Relaxed structures from a DFT study of the aqueous equilibrium [Al(H2O)6]³⁺ + C4H5NO4²⁻ ⇌ [Al(C4H5NO4)(H2O)3]⁺ + 3 H2O; ligand, in any protonation state: iminodiacetate

They can include metastable forms and fragments. Learned potentials proposed many of the starting structures.

A dissolved species (1 Al, 4 C, 11 H, 1 N and 7 O atoms, charge +1, singlet), relaxed in B3LYP-D4 in a continuum of water:
24
pbc="F F F"
Al 0.692 -0.205 -0.394
N -1.074 0.535 0.32
C -1.966 -0.631 0.537
C -1.172 -1.934 0.588
O -1.689 -2.972 0.998
O 0.042 -1.857 0.135
C -0.759 1.319 1.538
C 0.611 0.939 2.091
O 1.371 0.283 1.27
O 0.952 1.281 3.223
H -1.513 1.155 -0.363
H -2.564 -0.521 1.452
H -2.66 -0.713 -0.313
H -0.712 2.385 1.271
H -1.528 1.197 2.313
O 2.35 -1.023 -0.898
O -0.12 -0.479 -2.145
O 1.273 1.506 -1.078
H 2.949 -0.577 -1.521
H 2.371 -1.973 -1.106
H 0.183 -0.054 -2.965
H -0.387 -1.385 -2.378
H 1.915 2.018 -0.558
H 1.433 1.707 -2.015

A dissolved species (1 Al, 4 C, 13 H, 1 N and 8 O atoms, charge +1, singlet), relaxed in B3LYP-D4 in a continuum of water:
27
pbc="F F F"
Al -0.87 -0.263 -0.416
N 1.089 0.089 0.163
C 1.418 0.839 1.406
C 1.363 2.36 1.272
O 2.298 3.045 1.673
O 0.295 2.909 0.751
C 1.745 -1.244 0.172
C 1.042 -2.186 -0.796
O -0.166 -1.832 -1.112
O 1.586 -3.213 -1.195
H 1.494 0.603 -0.626
H 0.721 0.533 2.2
H 2.437 0.592 1.729
H 1.646 -1.684 1.176
H 2.815 -1.17 -0.065
O -0.473 0.607 -2.139
O -2.611 -0.858 -1.061
O -1.498 1.265 0.28
O -1.17 -1.174 1.295
H -0.487 2.228 0.541
H -0.939 1.429 -2.367
H -0.421 0.07 -2.948
H -3.297 -0.199 -1.263
H -2.64 -1.523 -1.77
H -2.263 1.694 -0.127
H -1.814 -0.782 1.907
H -1.298 -2.137 1.318

A dissolved species (1 Al, 4 C, 11 H, 1 N and 7 O atoms, charge +1, singlet), relaxed in B3LYP-D4 in a continuum of water:
24
pbc="F F F"
Al -0.47 0.663 -0.129
N 0.471 -1.057 0.457
C 0.596 -1.903 -0.755
C 0.415 -1.08 -2.028
O 0.722 -1.542 -3.126
O -0.112 0.093 -1.854
C 1.755 -0.661 1.083
C 2.139 0.763 0.691
O 1.182 1.465 0.17
O 3.273 1.191 0.903
H -0.086 -1.562 1.148
H 1.558 -2.433 -0.784
H -0.204 -2.658 -0.747
H 2.566 -1.355 0.825
H 1.636 -0.672 2.177
O -2.171 -0.288 -0.204
O -0.979 1.148 1.668
O -1.202 2.29 -0.826
H -2.94 -0.091 0.357
H -0.422 1.785 2.146
H -1.829 2.819 -0.303
H -2.515 -0.533 -1.08
H -1.894 1.286 1.967
H -1.489 2.331 -1.754

A dissolved species (1 Al, 4 C, 11 H, 1 N and 7 O atoms, charge +1, singlet), relaxed in B3LYP-D4 in a continuum of water:
24
pbc="F F F"
Al -0.673 -0.207 -0.468
N 1.203 -0.156 0.262
C 1.149 -0.666 1.644
C -0.052 -1.613 1.765
O -0.941 -1.503 0.817
O -0.155 -2.387 2.713
C 1.742 1.19 -0.003
C 1.028 1.764 -1.233
O -0.087 1.168 -1.552
O 1.482 2.733 -1.835
H 1.732 -0.827 -0.302
H 0.983 0.17 2.34
H 2.071 -1.184 1.939
H 1.52 1.851 0.848
H 2.829 1.186 -0.164
O -1.244 1.145 0.854
O -0.141 -1.54 -1.789
O -2.451 -0.273 -1.18
H -1.493 2.034 0.549
H -1.87 0.898 1.554
H -0.132 -1.285 -2.727
H -0.541 -2.426 -1.742
H -3.179 -0.562 -0.603
H -2.779 0.491 -1.686

A dissolved species with 12 outer waters (1 Al, 4 C, 35 H, 1 N and 19 O atoms, charge +1, singlet), relaxed in B3LYP-D4 in a continuum of water:
60
pbc="F F F"
Al 0.28 -0.289 0.277
N 2.141 -0.491 1.074
C 1.998 -0.785 2.509
C 0.636 -1.45 2.721
O -0.218 -1.259 1.777
O 0.38 -2.109 3.738
C 2.929 0.677 0.659
C 2.38 1.183 -0.673
O 1.209 0.731 -1.001
O 3.015 1.994 -1.353
H 2.565 -1.314 0.613
H 1.999 0.152 3.087
H 2.801 -1.427 2.894
H 2.815 1.491 1.39
H 4.001 0.456 0.557
O 0 1.353 1.278
O 0.494 -1.912 -0.723
O -1.49 -0.179 -0.407
H -0.095 2.185 0.745
H -0.805 1.314 1.882
H 0.414 -1.834 -1.712
H -0.089 -2.668 -0.423
H -2.185 -0.522 0.22
H -1.83 0.675 -0.806
O 1.21 3.8 -2.416
H 0.684 3.28 -3.047
H 1.921 3.175 -2.14
O -0.401 3.561 -0.243
H -0.555 4.415 0.189
H 0.222 3.733 -0.999
O -3.404 3.421 1.581
H -4.367 3.496 1.675
H -3.259 3.326 0.626
O -2.025 -3.274 2.694
H -2.457 -3.927 3.266
H -1.254 -2.928 3.199
O 0.434 -1.484 -3.361
H -0.012 -2.06 -4
H 0.077 -0.57 -3.497
O -1.019 -3.919 0.162
H -1.788 -4.085 -0.404
H -1.396 -3.726 1.053
O -3.202 -1.079 1.459
H -2.872 -1.891 1.915
H -4.145 -1.224 1.292
O -0.167 1.183 -3.333
H -1.031 1.449 -2.963
H 0.404 1.126 -2.532
O 3.183 -1.379 -2.889
H 3.674 -1.784 -3.62
H 2.236 -1.449 -3.145
O -2.191 1.218 2.736
H -2.626 0.422 2.358
H -2.696 1.982 2.371
O -2.233 2.067 -1.566
H -1.706 2.747 -1.077
H -3.156 2.358 -1.55
O 3.718 -2.466 -0.411
H 3.518 -2.129 -1.318
H 3.338 -3.356 -0.389
